Relaxed structures from a DFT study of an As dangling bond (backed by one Al, one Ga and one In) near the interface of Al2O3 on As-terminated In0.5Ga0.5As(001)

They can include metastable forms and reference structures, such as a clean host or a free molecule. Learned potentials proposed many of the starting structures, and made any amorphous part.

A reaction's end (Al58As56Ga24H5In24O82, net moment 1 μB), relaxed in r2SCAN:
249
Lattice="11.849 0 0 0 11.7451 0 -0.5169 -0.4714 31.2563" pbc="T T T"
As 0.894 0.694 0.224
As 7.992 2.039 0.168
As 4.165 4.723 0.22
As 8.164 7.73 0.244
As 10.669 4.874 0.424
H 5.252 5.772 0.393
As 0.689 6.54 0.486
As 9.626 9.707 0.596
As 3.951 9.886 0.641
In 11.816 2.774 1.54
In 5.795 2.97 1.625
Ga 8.565 0.027 1.697
In 5.987 8.655 1.664
Ga 2.628 11.665 1.719
Ga 2.619 5.706 1.869
Ga 9.049 5.961 1.889
In 11.695 8.638 1.869
As 4.18 1.398 3.04
As 10.109 1.41 3.082
As 7.426 4.441 3.087
As 4.154 7.251 3.108
As 7.35 10.228 3.243
As 1.438 4.127 3.286
As 1.44 10.141 3.269
As 10.176 7.327 3.524
In 5.702 -0.048 4.646
Ga 8.732 2.86 4.567
In 5.76 5.786 4.632
In 11.637 11.666 4.638
Ga 2.897 2.792 4.689
Ga 2.85 8.694 4.683
In 11.76 5.672 4.771
Ga 8.725 8.801 4.8
As 1.477 1.326 6.098
As 7.37 1.403 6.063
As 4.227 4.282 6.13
As 10.065 4.253 6.14
As 1.506 7.217 6.142
As 7.326 7.268 6.133
As 4.178 10.184 6.133
As 10.121 10.229 6.201
Ga 8.729 -0.044 7.589
In -0.123 2.801 7.582
In 5.815 2.828 7.625
Ga 2.849 5.748 7.593
Ga 8.712 5.778 7.581
In -0.114 8.693 7.618
In 5.772 8.734 7.644
Ga 2.808 11.623 7.614
As 10.118 1.36 9.049
As 1.462 4.299 9.029
As 10.092 7.232 9.043
As 4.195 1.345 9.059
As 7.379 4.327 9.079
As 4.189 7.208 9.051
As 1.472 10.162 9.088
As 7.391 10.226 9.053
In -0.139 -0.104 10.545
Ga 2.828 2.836 10.503
Ga 8.773 2.842 10.499
In 11.671 5.727 10.512
Ga 2.833 8.649 10.529
Ga 8.753 8.749 10.522
In 5.808 -0.09 10.581
In 5.755 5.769 10.574
As 1.441 1.42 11.963
As 7.422 1.431 11.995
As 10.128 4.226 12.004
As 4.177 4.254 12.021
As 1.422 7.186 11.951
As 7.375 7.272 11.96
As 4.245 10.084 11.958
As 10.126 10.191 12.015
Ga 2.852 -0.124 13.273
Ga 2.722 5.685 13.443
Ga 8.717 5.741 13.351
Ga 8.813 0.009 13.477
In 5.851 2.868 13.54
In -0.123 8.671 13.46
In -0.13 2.809 13.586
In 5.838 8.688 13.568
As 4.214 1.255 14.759
As 10.07 7.122 14.81
As 4.08 7.15 14.835
As 1.48 10.268 14.753
As 7.509 10.273 14.894
As 7.36 4.489 14.993
As 10.151 1.384 15.133
As 1.439 4.263 15.093
Ga 2.936 8.875 16.189
Ga 8.888 8.717 16.277
In 5.726 -0.164 16.36
Ga 2.83 2.534 16.363
Ga 8.74 3.05 16.447
In -0.218 5.831 16.482
In 5.53 5.761 16.521
In -0.085 11.475 16.562
As 0.913 8.005 17.43
As 6.636 7.952 17.525
As 2.134 0.564 17.679
As 7.315 1.539 17.725
As 4.548 3.609 17.703
H 8.487 0.576 17.762
As 4.724 9.613 17.797
As 10.695 9.414 17.916
As 9.993 4.609 18.217
H 7.828 10.072 18.22
O 8.575 10.433 18.707
H 1.291 7.691 18.863
Al 2.982 3.965 19.408
O 1.389 4.709 19.746
O -0.024 2.052 19.824
Al -0.186 3.839 19.848
O 6.813 5.831 19.826
Al 1.529 1.087 19.938
Al 8.573 5.663 20.002
Al 6.841 7.782 19.974
Al 7.383 1.736 20.164
O 4.467 0.3 20.389
O 9.049 2.351 20.44
O 2.72 2.453 20.443
O 6.757 9.495 20.366
Al 8.292 10.495 20.434
O 8.681 7.417 20.493
Al 10.454 1.247 20.576
O 3.763 5.114 20.597
Al 5.599 10.793 20.695
O 9.871 11.39 20.742
O 7.137 0.114 20.845
Al 4.382 1.907 20.837
O 5.994 2.717 20.769
Al 5.418 5.661 20.885
Al 2.092 5.817 21.078
O 5.374 7.412 21.12
O 0.996 -0.047 21.151
O 2.583 7.509 21.426
O 11.14 3.875 21.589
O 8.673 4.866 21.604
O 0.352 6.396 21.619
Al 9.723 8.209 21.791
O 11.446 8.882 21.829
Al 4.107 8.276 22.017
O 8.857 9.707 22.041
Al 9.328 3.24 22.076
O 4.647 10.001 22.05
Al 0.579 10.43 22.227
O 10.374 1.36 22.377
O 6.169 5.051 22.412
Al 1.017 7.889 22.364
O 4.263 2.63 22.542
Al 6.127 3.253 22.503
O 1.905 4.734 22.551
Al 9.71 11.24 22.587
O 7.767 2.486 22.684
Al 0.092 5.032 22.664
Al 7.836 5.823 22.894
Al 2.655 3.249 23.008
O 1.845 9.465 22.985
O 9.261 7.018 23.067
O 11.265 10.97 23.519
Al 11.305 2.18 23.572
O 1.202 2.389 23.552
Al 4.77 10.945 23.581
O 5.869 0.725 23.71
O 4.024 7.705 23.733
O 10.048 3.365 23.801
O 8.516 -0.135 23.878
Al 7.513 1.312 23.968
O 1.207 7.388 24.09
O 3.514 0.494 24.16
O 6.986 7.042 24.194
O 5.994 3.144 24.329
O 6.137 9.981 24.344
O 8.158 4.893 24.422
O -0.346 5.256 24.377
Al 4.621 1.895 24.472
Al 2.527 8.621 24.527
Al 8.715 7.473 24.712
O 3.203 3.277 24.757
Al 5.326 7.187 24.788
O 3.743 9.95 24.84
Al 7.809 10.272 24.883
O 9.029 9.1 25.006
Al 6.57 4.6 25.117
Al 9.863 4.672 25.083
Al -0.318 -0.336 25.207
O -0.34 1.49 25.215
O 5.047 5.494 25.334
Al 0.825 6.187 25.314
Al 1.447 2.332 25.392
Al 2.952 -0.359 25.662
O 7.98 1.639 25.701
O 1.203 10.707 25.78
Al 3.573 4.61 25.896
O 9.612 6.505 25.927
O 2.435 5.885 25.977
Al 5.35 9.858 25.972
O 4.958 1.866 26.289
O 5.315 8.093 26.33
O 2.205 8.442 26.324
O 10.209 -0.128 26.393
O 2.41 1.208 26.364
Al 9.702 1.678 26.421
O 0.951 3.612 26.398
O 9.823 3.54 26.472
O 7.084 10.313 26.546
Al 6.617 2.248 26.677
O 6.767 4.026 26.75
O 0.282 6.693 26.935
O 4.35 11.028 26.897
Al 10.509 7.443 27.216
O 11.108 9.131 27.258
Al 1.065 9.513 27.287
O 3.532 3.793 27.501
Al 2.117 6.964 27.491
Al 3.53 1.964 27.558
Al 10.594 10.737 27.887
Al 5.184 7.562 28.036
Al 1.068 3.575 28.11
O 8.409 8.341 28.209
Al 7.7 9.938 28.16
O 9.453 1.832 28.252
Al 9.672 3.637 28.268
Al 6.731 4.761 28.344
O 3.803 6.475 28.261
O 0.441 11.06 28.317
O 6.946 1.923 28.352
O 6.555 6.505 28.434
Al 4.757 11.137 28.644
O 1.868 2.064 28.694
O 1.733 8.401 28.679
O 9.062 10.994 28.708
O 11.312 4.026 28.782
O 8.431 4.828 28.784
O 1.66 5.22 28.766
O 10.296 6.674 28.827
O 4.668 9.073 28.821
O 4.479 1.248 28.918
Al 3.596 4.836 29.002
O 6.555 11.057 28.992
Al 8.076 0.73 29.096
Al 8.406 6.776 29.055
O 2.949 10.98 29.196
Al 1.52 0.381 29.327
O 5.441 3.996 29.25
Al -0.122 5.681 29.356
Al 3.024 9.224 29.549
Al 5.74 2.25 29.638
H 9.53 9.409 30.42

A reaction's end (Al58As56Ga24H5In24O82, net moment 1 μB), relaxed in HSE06:
249
Lattice="11.849 0 0 0 11.7451 0 -0.5169 -0.4714 31.2563" pbc="T T T"
As 0.896 0.682 0.212
As 8.002 2.03 0.188
As 4.196 4.741 0.243
As 8.134 7.756 0.246
As 10.69 4.866 0.439
H 5.299 5.771 0.422
As 0.701 6.526 0.547
As 3.448 9.312 0.636
As 9.626 9.691 0.622
In -0.02 2.744 1.538
In 5.799 8.739 1.528
In 5.77 2.929 1.645
Ga 2.661 11.459 1.577
Ga 8.553 0.003 1.716
Ga 2.665 5.732 1.919
Ga 9.022 5.952 1.865
In 11.709 8.637 1.891
As 4.142 1.303 2.974
As 10.114 1.384 3.091
As 7.415 4.406 3.09
As 4.228 7.211 3.183
As 7.276 10.177 3.18
As 1.443 4.108 3.275
As 1.424 10.143 3.302
As 10.162 7.301 3.509
Ga 2.886 2.721 4.646
Ga 8.726 2.833 4.557
In 5.686 11.672 4.609
In 11.751 5.647 4.745
In 5.755 5.721 4.668
Ga 2.842 8.651 4.669
In 11.62 11.633 4.652
Ga 8.675 8.766 4.753
As 1.459 1.298 6.107
As 7.347 1.37 6.056
As 4.211 4.205 6.134
As 10.063 4.236 6.137
As 1.482 7.186 6.145
As 7.319 7.23 6.144
As 4.17 10.166 6.127
As 10.077 10.19 6.183
Ga 8.706 -0.074 7.571
In 5.802 2.785 7.625
In 11.719 2.786 7.566
Ga 2.836 5.704 7.568
Ga 8.716 5.761 7.58
In 5.76 8.712 7.617
In 11.706 8.667 7.59
Ga 2.801 11.598 7.606
As 10.108 1.339 9.034
As 1.45 4.271 9.036
As 4.18 7.182 9.033
As 4.184 1.319 9.081
As 7.367 4.301 9.077
As 10.091 7.213 9.062
As 1.445 10.134 9.079
As 7.372 10.195 9.055
In -0.155 -0.12 10.52
Ga 2.812 2.816 10.509
Ga 8.77 2.823 10.484
In -0.173 5.707 10.503
In 5.748 5.757 10.55
Ga 2.821 8.623 10.503
Ga 8.74 8.73 10.518
In 5.804 -0.114 10.567
As 4.236 10.066 11.944
As 1.403 1.404 11.975
As 7.414 1.414 11.991
As 10.133 4.21 12.005
As 4.174 4.255 12.024
As 1.42 7.164 11.958
As 7.349 7.26 11.974
As 10.122 10.18 12.018
Ga 2.835 -0.145 13.241
Ga 8.713 5.724 13.328
In -0.124 8.659 13.437
Ga 8.806 -0.002 13.463
In 5.853 2.869 13.511
Ga 2.724 5.678 13.451
In -0.153 2.8 13.608
In 5.813 8.692 13.562
As 4.209 1.247 14.714
As 1.484 10.242 14.744
As 10.073 7.109 14.797
As 4.069 7.161 14.87
As 7.485 10.288 14.902
As 7.409 4.435 14.985
As 1.433 4.261 15.117
As 10.124 1.357 15.169
Ga 8.918 8.738 16.217
Ga 2.927 8.897 16.224
Ga 2.835 2.501 16.325
In 5.694 -0.13 16.352
In 5.648 5.801 16.435
In -0.033 -0.242 16.511
Ga 8.699 2.962 16.531
In -0.263 5.801 16.485
As 0.855 7.992 17.453
As 6.656 8.007 17.529
As 4.575 3.663 17.623
As 2.168 0.546 17.677
As 6.914 1.838 17.763
As 10.746 9.446 17.843
As 4.738 9.64 17.815
H 7.793 10.11 18.11
H 8.079 -0.088 18.211
As 9.993 4.586 18.243
O 8.354 10.768 18.567
H 1.181 7.712 18.904
Al 3.032 3.952 19.418
O 1.438 4.707 19.733
O -0.003 2.071 19.818
O 6.846 5.859 19.826
Al 1.541 1.086 19.929
Al -0.147 3.859 19.86
Al 8.604 5.691 20.02
Al 6.872 7.793 19.971
Al 7.365 1.797 20.182
O 6.827 9.533 20.309
O 4.462 0.301 20.417
O 2.76 2.44 20.4
O 9.047 2.385 20.444
O 8.712 7.454 20.482
Al 8.288 10.571 20.471
Al 10.467 1.3 20.58
O 3.805 5.13 20.57
O 9.843 -0.295 20.69
Al 5.601 10.796 20.672
O 7.123 0.153 20.822
O 5.965 2.739 20.806
Al 4.377 1.893 20.91
Al 5.452 5.686 20.886
O 0.986 -0.046 21.133
Al 2.13 5.826 21.066
O 5.411 7.444 21.108
O 2.62 7.517 21.403
O 11.168 3.891 21.595
O 8.691 4.902 21.62
O 0.39 6.401 21.59
Al 9.732 8.238 21.804
O 11.46 8.888 21.823
Al 4.134 8.289 22.02
O 8.89 9.76 22.013
O 4.7 10.003 22.045
Al 9.334 3.278 22.091
Al 0.592 10.437 22.226
Al 1.048 7.897 22.338
O 10.403 1.371 22.374
O 6.185 5.075 22.41
Al 6.127 3.28 22.53
O 1.944 4.764 22.54
O 4.25 2.663 22.568
Al 9.734 11.288 22.594
O 7.774 2.512 22.68
Al 0.131 5.054 22.665
Al 7.842 5.841 22.923
O 1.872 9.471 22.947
Al 2.678 3.308 23.079
O 9.247 7.053 23.064
O 11.279 10.981 23.511
Al 11.33 2.21 23.573
O 1.221 2.45 23.562
Al 4.791 10.969 23.585
O 5.875 0.765 23.689
O 4.052 7.715 23.724
O 10.062 3.384 23.8
O 8.522 -0.098 23.867
Al 7.511 1.349 23.98
O 1.236 7.394 24.05
O 3.538 0.512 24.162
O 6.994 7.046 24.217
O 6.013 3.166 24.338
O 8.172 4.905 24.436
O -0.326 5.277 24.369
O 6.155 10.028 24.351
Al 4.633 1.913 24.503
Al 2.546 8.637 24.506
Al 8.726 7.493 24.726
O 3.231 3.307 24.792
Al 5.331 7.19 24.807
O 3.76 9.966 24.818
Al 7.825 10.302 24.888
O 9.041 9.128 24.953
Al 6.585 4.615 25.147
Al 9.884 4.691 25.1
Al -0.297 -0.311 25.208
O -0.286 1.495 25.188
O 5.057 5.502 25.349
Al 0.836 6.232 25.307
Al 1.447 2.334 25.415
Al 2.976 -0.346 25.663
O 7.966 1.65 25.716
O 1.224 10.728 25.757
Al 3.578 4.633 25.942
O 9.634 6.527 25.924
O 2.437 5.904 25.975
Al 5.37 9.866 25.977
O 4.97 1.89 26.302
O 5.315 8.106 26.333
O 2.202 8.46 26.272
O 10.23 -0.085 26.391
O 2.438 1.221 26.362
O 0.965 3.615 26.415
Al 9.668 1.692 26.463
O 9.828 3.544 26.478
O 7.112 10.29 26.546
Al 6.618 2.267 26.716
O 6.777 4.042 26.774
O 0.292 6.738 26.913
O 4.374 11.041 26.882
Al 10.517 7.466 27.248
O 11.115 9.162 27.243
Al 1.077 9.534 27.267
O 3.535 3.811 27.532
Al 2.118 7.012 27.475
Al 3.529 1.98 27.586
Al 10.619 10.765 27.888
Al 1.079 3.583 28.126
Al 5.176 7.583 28.053
O 8.472 8.332 28.19
Al 7.737 9.926 28.16
O 9.441 1.848 28.267
Al 9.675 3.649 28.29
O 3.793 6.492 28.252
O 0.467 11.082 28.29
O 6.953 1.929 28.377
Al 6.735 4.793 28.369
O 6.555 6.535 28.442
O 1.761 8.452 28.618
Al 4.771 11.137 28.641
O 1.885 2.068 28.695
O 9.081 11.002 28.697
O 11.318 4.019 28.791
O 8.44 4.853 28.787
O 1.654 5.214 28.802
O 10.332 6.671 28.846
O 4.684 9.108 28.813
O 4.502 1.258 28.919
Al 3.572 4.867 29.031
O 6.584 11.056 28.976
Al 8.054 0.71 29.123
Al 8.435 6.791 29.092
O 2.979 11.004 29.2
Al 1.54 0.381 29.337
O 5.457 4.012 29.267
Al -0.124 5.654 29.431
Al 3.032 9.249 29.576
Al 5.744 2.269 29.661
H 9.534 9.429 30.453

A reaction's end (Al58As56Ga24H5In24O82, net moment 1 μB), relaxed in HSE06:
249
Lattice="11.849 0 0 0 11.7451 0 -0.5169 -0.4714 31.2563" pbc="T T T"
As 0.889 0.695 0.22
As 7.996 2.046 0.164
As 4.181 4.729 0.215
As 8.163 7.731 0.257
As 10.672 4.867 0.416
H 5.259 5.786 0.395
As 0.676 6.531 0.484
As 9.618 9.699 0.604
As 3.95 9.885 0.636
In 11.814 2.771 1.537
In 5.794 2.969 1.616
Ga 8.561 0.026 1.694
In 5.982 8.646 1.668
Ga 2.626 11.677 1.717
Ga 2.618 5.701 1.858
Ga 9.049 5.951 1.887
In 11.691 8.632 1.863
As 4.188 1.399 3.038
As 10.112 1.406 3.077
As 7.421 4.432 3.083
As 4.16 7.243 3.104
As 7.342 10.226 3.235
As 1.432 4.127 3.278
As 1.438 10.135 3.255
As 10.179 7.322 3.518
In 5.702 -0.051 4.645
Ga 8.733 2.855 4.566
In 5.76 5.779 4.628
In 11.638 11.659 4.629
Ga 2.895 2.791 4.686
Ga 2.85 8.69 4.677
In 11.76 5.671 4.767
Ga 8.722 8.798 4.793
As 1.47 1.321 6.091
As 7.366 1.399 6.061
As 4.23 4.28 6.127
As 10.07 4.252 6.136
As 1.501 7.215 6.139
As 7.321 7.263 6.128
As 4.179 10.182 6.129
As 10.125 10.226 6.194
Ga 8.729 -0.048 7.587
In -0.124 2.799 7.578
In 5.813 2.825 7.622
Ga 2.848 5.747 7.593
Ga 8.713 5.777 7.58
In -0.116 8.691 7.614
In 5.771 8.73 7.638
Ga 2.806 11.622 7.613
As 10.122 1.358 9.047
As 1.457 4.296 9.027
As 4.192 7.208 9.05
As 10.096 7.231 9.043
As 4.199 1.343 9.059
As 7.374 4.323 9.076
As 1.465 10.159 9.086
As 7.386 10.22 9.05
In -0.141 -0.107 10.544
Ga 2.828 2.835 10.504
Ga 8.771 2.839 10.5
In 11.672 5.726 10.512
Ga 2.832 8.649 10.531
Ga 8.753 8.746 10.523
In 5.808 -0.094 10.576
In 5.754 5.767 10.571
As 1.435 1.419 11.963
As 7.416 1.426 11.995
As 10.132 4.227 12.004
As 4.182 4.255 12.022
As 1.419 7.183 11.954
As 7.368 7.268 11.961
As 4.25 10.085 11.959
As 10.129 10.189 12.017
Ga 2.854 -0.123 13.274
Ga 2.723 5.684 13.449
Ga 8.712 5.737 13.353
Ga 8.811 0.005 13.48
In 5.85 2.865 13.54
In -0.124 8.67 13.461
In -0.132 2.809 13.586
In 5.836 8.685 13.568
As 4.213 1.261 14.765
As 10.068 7.123 14.81
As 4.086 7.153 14.842
As 1.48 10.265 14.751
As 7.496 10.27 14.896
As 7.355 4.481 14.998
As 10.154 1.383 15.134
As 1.431 4.263 15.096
Ga 2.935 8.878 16.195
Ga 8.885 8.721 16.275
In 5.719 -0.163 16.36
Ga 2.825 2.538 16.369
Ga 8.742 3.044 16.455
In -0.225 5.833 16.48
In 5.529 5.759 16.523
In -0.075 11.479 16.551
As 0.896 8.011 17.414
As 6.625 7.957 17.524
As 2.143 0.552 17.678
As 7.317 1.525 17.73
As 4.559 3.602 17.708
H 8.485 0.556 17.759
As 4.731 9.614 17.796
As 10.701 9.425 17.899
As 10.001 4.603 18.221
H 7.835 10.064 18.24
O 8.585 10.421 18.721
H 1.27 7.695 18.847
Al 2.991 3.958 19.418
O -0.02 2.046 19.829
O 1.4 4.702 19.754
O 6.819 5.837 19.834
Al 1.531 1.076 19.94
Al -0.175 3.831 19.857
Al 8.579 5.667 20.005
Al 6.842 7.783 19.976
Al 7.392 1.728 20.171
O 4.472 0.295 20.398
O 9.059 2.344 20.447
O 6.758 9.494 20.372
Al 8.294 10.495 20.442
O 2.729 2.444 20.452
O 8.685 7.418 20.496
Al 10.466 1.242 20.592
O 3.771 5.113 20.602
Al 5.603 10.791 20.7
O 7.139 0.109 20.848
Al 4.392 1.902 20.839
O 6.004 2.707 20.777
O 9.87 11.392 20.761
Al 5.425 5.662 20.891
O 0.978 -0.055 21.148
Al 2.1 5.813 21.084
O 5.376 7.411 21.128
O 2.586 7.507 21.428
O 11.155 3.866 21.597
O 8.685 4.86 21.602
O 0.364 6.386 21.624
Al 9.71 8.21 21.799
O 11.438 8.868 21.837
Al 4.108 8.277 22.02
O 8.855 9.71 22.046
Al 9.336 3.234 22.08
O 4.649 10.001 22.056
Al 0.561 10.422 22.223
O 10.374 1.361 22.39
O 6.181 5.042 22.412
Al 1.019 7.884 22.363
O 4.274 2.629 22.544
Al 6.136 3.244 22.508
O 1.919 4.733 22.554
Al 9.704 11.239 22.598
O 7.775 2.481 22.691
Al 0.109 5.023 22.67
Al 7.844 5.804 22.892
Al 2.668 3.248 23.003
O 1.834 9.463 22.977
O 9.23 7.023 23.069
O 1.213 2.398 23.544
O 11.259 10.965 23.524
Al 11.319 2.188 23.566
Al 4.769 10.948 23.586
O 5.871 0.729 23.719
O 4.02 7.713 23.735
O 10.062 3.371 23.799
O 8.508 -0.142 23.889
Al 7.513 1.311 23.975
O 1.21 7.39 24.087
O 3.523 0.497 24.163
O 6.968 6.996 24.234
O 6.004 3.15 24.334
O 6.125 9.98 24.35
O 8.172 4.886 24.42
O -0.338 5.26 24.379
Al 4.626 1.899 24.476
Al 2.519 8.628 24.521
Al 8.696 7.453 24.722
O 3.207 3.277 24.752
Al 5.304 7.181 24.8
O 3.734 9.954 24.84
Al 7.795 10.263 24.885
O 8.997 9.08 25.012
Al 6.566 4.629 25.101
Al 9.873 4.67 25.081
Al -0.308 -0.319 25.205
O -0.314 1.495 25.202
O 5.024 5.488 25.331
Al 0.827 6.198 25.316
Al 1.456 2.334 25.383
Al 2.954 -0.353 25.661
O 7.977 1.645 25.705
O 1.205 10.716 25.783
Al 3.556 4.606 25.898
O 9.62 6.504 25.928
O 2.432 5.893 25.983
Al 5.34 9.854 25.974
O 4.956 1.881 26.289
O 5.297 8.092 26.334
O 2.19 8.448 26.313
O 10.225 -0.104 26.394
O 2.416 1.213 26.359
Al 9.687 1.686 26.432
O 0.971 3.614 26.392
O 9.827 3.538 26.471
O 7.072 10.302 26.547
Al 6.613 2.278 26.663
O 6.766 4.053 26.738
O 0.285 6.701 26.939
O 4.348 11.032 26.893
Al 10.513 7.445 27.215
O 11.102 9.137 27.254
Al 1.058 9.52 27.281
O 3.524 3.798 27.505
Al 2.118 6.98 27.483
Al 3.527 1.971 27.554
Al 10.594 10.745 27.883
Al 5.179 7.566 28.042
Al 1.075 3.577 28.103
O 8.398 8.351 28.23
Al 7.696 9.944 28.159
O 9.441 1.844 28.255
O 6.942 1.942 28.338
Al 9.669 3.646 28.267
Al 6.729 4.772 28.338
O 3.794 6.486 28.269
O 0.44 11.057 28.319
O 6.55 6.513 28.44
Al 4.76 11.153 28.634
O 1.866 2.063 28.688
O 1.741 8.416 28.668
O 9.058 11.005 28.692
O 11.313 4.029 28.768
O 8.428 4.838 28.778
O 1.658 5.214 28.775
O 10.294 6.678 28.822
O 4.675 9.082 28.82
O 4.479 1.258 28.912
Al 3.586 4.844 28.999
O 6.556 11.076 28.983
Al 8.061 0.738 29.083
Al 8.403 6.783 29.058
O 5.441 4.006 29.244
O 2.958 10.992 29.196
Al 1.521 0.383 29.323
Al -0.125 5.679 29.349
Al 3.03 9.238 29.536
Al 5.739 2.263 29.624
H 9.507 9.412 30.426
